Relaxed structures from a DFT study of an ordered monolayer of the phosphonic acid C2H7O3P (R-PO(OH)2 → RPO3H* + H*, R = ethyl, H* on a surface anion) on bare monoclinic HfO2(-111)

They can include metastable forms, forms that only their symmetry keeps from distorting, and reference structures, such as a clean host or a free molecule. Many lattices were held, and may come from another functional. Learned potentials proposed many of the starting structures, and made any amorphous part.

A slab (4 C, 14 H, 12 Hf, 30 O and 2 P atoms), relaxed in rev-vdW-DF2 with the first 12 atoms held:
62
Lattice="6.2653 3.6776 0 -5.6051 3.6776 0 0 0 36" pbc="T T F"
O -3.946 3.174 1
O 4.985 4.093 1.448
O -1.22 4.177 1.553
Hf -2.428 2.306 1.904
O 2.559 4.306 1.949
O 1.771 1.988 2.135
Hf 3.791 2.556 2.16
Hf 0.645 3.773 2.445
Hf -5.026 3.994 2.425
O 0.221 5.776 2.943
O -0.571 2.208 3.154
O -3.358 3.061 3.492
O 3.731 2.894 4.13
O 1.032 3.852 4.505
O 0.229 0.26 4.74
Hf -0.123 5.707 5.063
O -1.389 4.096 5.229
Hf -0.285 2.253 5.273
O -2.224 1.674 5.539
Hf -3.334 3.486 5.485
Hf 2.788 3.775 5.757
O 1.776 1.82 6.011
O 1.639 5.597 6.293
O 4.483 2.891 6.633
O -0.277 2.612 7.318
O -3.007 3.606 7.674
O 2.408 3.634 7.873
Hf 1.415 1.704 8.109
O -5.405 3.778 8.446
Hf 1.96 5.635 8.463
O -0.024 5.038 8.619
Hf 4.495 3.265 8.678
Hf -1.249 3.436 8.962
O -2.286 1.56 9.077
O -2.479 5.338 9.442
O 0.484 2.542 9.777
H -2.508 5.356 10.424
H 0.504 1.9 10.548
O 1.777 5.851 10.584
O 4.983 3.078 10.75
O -1.635 3.62 11.11
P 0.751 6.691 11.433
H 3.006 5.349 11.554
O 0.699 0.735 11.681
O 3.675 5.275 12.316
H 0.106 1.703 12.538
P -1.733 2.915 12.457
H 0.134 4.878 12.817
C 0.601 5.852 13.023
O -0.367 2.489 13.076
H -3.49 4.202 13.328
H 1.622 5.622 13.365
H 4.464 3.307 13.736
C -2.478 3.977 13.696
H -1.931 4.93 13.689
C -0.155 6.65 14.091
H -0.257 0.197 14.385
H -0.294 6.037 14.995
H -3.015 2.384 15.1
C -2.495 3.355 15.097
H -1.475 3.19 15.472
H -3.02 4.02 15.798

A slab (4 C, 14 H, 12 Hf, 30 O and 2 P atoms), relaxed in rev-vdW-DF2 with the first 12 atoms held:
62
Lattice="6.2653 3.6776 0 -5.6051 3.6776 0 0 0 36" pbc="T T F"
O -3.946 3.174 1
O 4.985 4.093 1.448
O -1.22 4.177 1.553
Hf -2.428 2.306 1.904
O 2.559 4.306 1.949
O 1.771 1.988 2.135
Hf 3.791 2.556 2.16
Hf 0.645 3.773 2.445
Hf -5.026 3.994 2.425
O 0.221 5.776 2.943
O -0.571 2.208 3.154
O -3.358 3.061 3.492
O 3.723 2.878 4.127
O 1.028 3.832 4.507
O 0.24 0.278 4.735
Hf -0.122 5.707 5.045
Hf -0.282 2.251 5.312
O -1.382 4.101 5.263
O -2.229 1.677 5.517
Hf -3.336 3.491 5.482
Hf 2.788 3.781 5.741
O 1.794 1.814 6.078
O 1.622 5.602 6.25
O 4.515 2.937 6.606
O -0.301 2.579 7.365
O -3.014 3.471 7.674
O 2.473 3.716 7.842
Hf 1.45 1.685 8.185
Hf 1.932 5.648 8.413
O -5.393 3.781 8.514
O -0.014 5.077 8.502
Hf 4.478 3.158 8.64
Hf -1.258 3.566 8.959
O -2.389 5.352 9.235
O -2.285 1.538 9.311
O 0.536 2.692 9.746
H 3.771 5.222 10.277
O 1.72 5.579 10.499
H 0.767 2.733 10.697
O 5.102 3.13 10.882
O -1.628 3.541 11.038
P 0.908 6.478 11.44
O -4.509 4.098 11.647
H 4.473 4.269 11.813
H 0.656 1.264 12.098
P -1.379 2.758 12.334
O 4.048 5.07 12.283
O 0.099 2.482 12.596
H 0.332 4.695 12.907
C 0.819 5.669 13.042
H 1.869 5.43 13.284
H -3.198 3.69 13.521
C -2.118 3.64 13.716
H -1.757 4.679 13.655
H 4.722 3.06 13.928
C 0.17 6.505 14.149
H 0.032 0.11 14.294
H -2.181 1.979 15.133
C -1.8 3.01 15.074
H 0.202 5.957 15.104
H -0.715 2.979 15.255
H -2.268 3.59 15.884

A slab (4 C, 14 H, 12 Hf, 30 O and 2 P atoms), relaxed in rev-vdW-DF2 with the first 12 atoms held:
62
Lattice="6.2653 3.6776 0 -5.6051 3.6776 0 0 0 36" pbc="T T F"
O -3.946 3.174 1
O 4.985 4.093 1.448
O -1.22 4.177 1.553
Hf -2.428 2.306 1.904
O 2.559 4.306 1.949
O 1.771 1.988 2.135
Hf 3.791 2.556 2.16
Hf 0.645 3.773 2.445
Hf -5.026 3.994 2.425
O 0.221 5.776 2.943
O -0.571 2.208 3.154
O -3.358 3.061 3.492
O 3.733 2.902 4.128
O 1.033 3.853 4.503
O 0.228 0.262 4.74
Hf -0.121 5.708 5.059
O -1.39 4.097 5.217
Hf -0.284 2.257 5.277
Hf -3.333 3.489 5.485
O -2.219 1.676 5.553
Hf 2.787 3.777 5.753
O 1.778 1.823 6.006
O 1.639 5.597 6.285
O 4.475 2.878 6.629
O -0.258 2.648 7.319
O -2.993 3.619 7.679
O 2.418 3.636 7.873
Hf 1.426 1.711 8.106
O 0.192 0.114 8.375
Hf 1.972 5.644 8.456
Hf 4.506 3.266 8.662
O -0.029 5.059 8.655
O -2.262 1.56 9.05
Hf -1.243 3.434 8.976
O -2.469 5.343 9.475
O 0.498 2.539 9.774
H -2.562 5.337 10.452
O 1.785 5.945 10.493
H 0.56 1.929 10.565
O 5.027 3.255 10.81
O -1.619 3.545 11.132
P 0.854 6.749 11.421
O 0.824 0.773 11.713
H 4.249 4.445 11.682
O 3.924 5.095 12.394
P -1.618 2.816 12.471
H 0.313 1.808 12.581
H 0.209 4.873 12.68
C 0.72 5.808 12.949
O -0.174 2.608 13.057
H 1.748 5.505 13.203
H -3.462 3.983 13.374
C -2.456 3.749 13.747
H -1.919 4.71 13.807
H 4.612 3.137 13.885
C 0.04 6.519 14.122
H -0.081 0.08 14.409
H 0.017 5.855 15.001
H -2.999 2.079 15.053
C -2.477 3.046 15.109
H -1.457 2.86 15.476
H -3.001 3.672 15.847

A slab (2 C, 7 H, 12 Hf, 27 O and 1 P atoms), relaxed in rev-vdW-DF2 with the first 12 atoms held:
49
Lattice="6.2653 3.6776 0 -5.6051 3.6776 0 0 0 36" pbc="T T F"
O -3.946 3.174 1
O 4.985 4.093 1.448
O -1.22 4.177 1.553
Hf -2.428 2.306 1.904
O 2.559 4.306 1.949
O 1.771 1.988 2.135
Hf 3.791 2.556 2.16
Hf 0.645 3.773 2.445
Hf -5.026 3.994 2.425
O 0.221 5.776 2.943
O -0.571 2.208 3.154
O -3.358 3.061 3.492
O 3.72 2.886 4.124
O 1.029 3.829 4.505
O 0.244 0.278 4.738
Hf -0.123 5.709 5.052
Hf -0.278 2.252 5.298
O -1.38 4.098 5.267
O -2.221 1.676 5.507
Hf -3.335 3.475 5.484
Hf 2.785 3.792 5.744
O 1.806 1.812 6.074
O 1.627 5.596 6.256
O 4.496 2.944 6.589
O -0.287 2.586 7.36
O -3.001 3.429 7.686
O 2.485 3.746 7.885
Hf 1.461 1.644 8.154
O -0.026 5.084 8.412
O -5.408 3.771 8.462
Hf 1.918 5.663 8.49
Hf 4.447 3.185 8.633
Hf -1.2 3.572 8.943
O -2.402 5.319 9.204
O -2.306 1.642 9.455
O 0.475 2.484 9.763
H 3.974 5.098 10.413
H 0.782 2.799 10.629
O 1.508 5.453 10.555
O 4.957 3.122 10.719
O -0.739 4.257 11.007
P 0.091 5.542 11.235
C 0.387 5.714 13.003
H 2.148 4.426 13.099
H 0.93 6.663 13.144
H 0.613 3.591 13.453
H -0.599 5.823 13.484
C 1.167 4.532 13.589
H 1.338 4.672 14.666

A slab (2 C, 7 H, 12 Hf, 27 O and 1 P atoms), relaxed in rev-vdW-DF2 with the first 12 atoms held:
49
Lattice="6.2653 3.6776 0 -5.6051 3.6776 0 0 0 36" pbc="T T F"
O -3.946 3.174 1
O 4.985 4.093 1.448
O -1.22 4.177 1.553
Hf -2.428 2.306 1.904
O 2.559 4.306 1.949
O 1.771 1.988 2.135
Hf 3.791 2.556 2.16
Hf 0.645 3.773 2.445
Hf -5.026 3.994 2.425
O 0.221 5.776 2.943
O -0.571 2.208 3.154
O -3.358 3.061 3.492
O 3.72 2.886 4.124
O 1.029 3.829 4.505
O 0.244 0.278 4.738
Hf -0.123 5.708 5.052
Hf -0.278 2.253 5.298
O -1.38 4.098 5.267
O -2.221 1.676 5.508
Hf -3.335 3.475 5.485
Hf 2.785 3.792 5.744
O 1.806 1.812 6.075
O 1.627 5.596 6.257
O 4.496 2.943 6.588
O -0.287 2.588 7.36
O -3.001 3.429 7.686
O 2.485 3.747 7.886
Hf 1.46 1.645 8.154
O -0.024 5.085 8.415
O -5.407 3.771 8.46
Hf 1.919 5.664 8.492
Hf 4.447 3.186 8.631
Hf -1.2 3.573 8.944
O -2.402 5.319 9.204
O -2.307 1.644 9.456
O 0.473 2.484 9.763
H 3.972 5.098 10.414
H 0.776 2.798 10.631
O 1.512 5.456 10.565
O 4.958 3.122 10.708
O -0.737 4.259 11.01
P 0.092 5.545 11.235
C 0.35 5.747 13.006
H 0.987 6.638 13.135
H 4.071 3.082 13.43
H 0.932 4.877 13.353
H -1.598 4.993 13.632
C -0.967 5.882 13.777
H -0.779 6 14.854

A slab (2 C, 7 H, 12 Hf, 27 O and 1 P atoms), relaxed in rev-vdW-DF2 with the first 12 atoms held:
49
Lattice="6.2653 3.6776 0 -5.6051 3.6776 0 0 0 36" pbc="T T F"
O -3.946 3.174 1
O 4.985 4.093 1.448
O -1.22 4.177 1.553
Hf -2.428 2.306 1.904
O 2.559 4.306 1.949
O 1.771 1.988 2.135
Hf 3.791 2.556 2.16
Hf 0.645 3.773 2.445
Hf -5.026 3.994 2.425
O 0.221 5.776 2.943
O -0.571 2.208 3.154
O -3.358 3.061 3.492
O 3.726 2.889 4.128
O 1.028 3.847 4.503
O 0.232 0.262 4.74
Hf -0.125 5.711 5.068
O -1.382 4.097 5.249
Hf -0.283 2.251 5.274
O -2.224 1.677 5.525
Hf -3.332 3.482 5.484
Hf 2.785 3.776 5.752
O 1.781 1.819 6.016
O 1.644 5.587 6.286
O 4.485 2.94 6.615
O -0.275 2.569 7.339
O -3.003 3.594 7.664
O 2.411 3.619 7.894
Hf 1.429 1.664 8.111
O -5.404 3.748 8.441
O -0.089 5.053 8.468
Hf 1.943 5.621 8.469
Hf 4.49 3.304 8.669
Hf -1.217 3.444 8.957
O -2.309 1.599 9.129
O -2.523 5.251 9.475
O 0.439 2.389 9.78
H -2.495 5.448 10.433
O 1.524 5.421 10.526
H 0.626 2.758 10.662
O 4.922 3.032 10.73
O -0.715 4.187 11.038
P 0.128 5.481 11.223
H 2.273 4.453 13.012
C 0.463 5.669 12.983
H 0.977 6.637 13.106
H 0.784 3.556 13.423
C 1.309 4.517 13.539
H -0.509 5.744 13.498
H 1.511 4.663 14.61
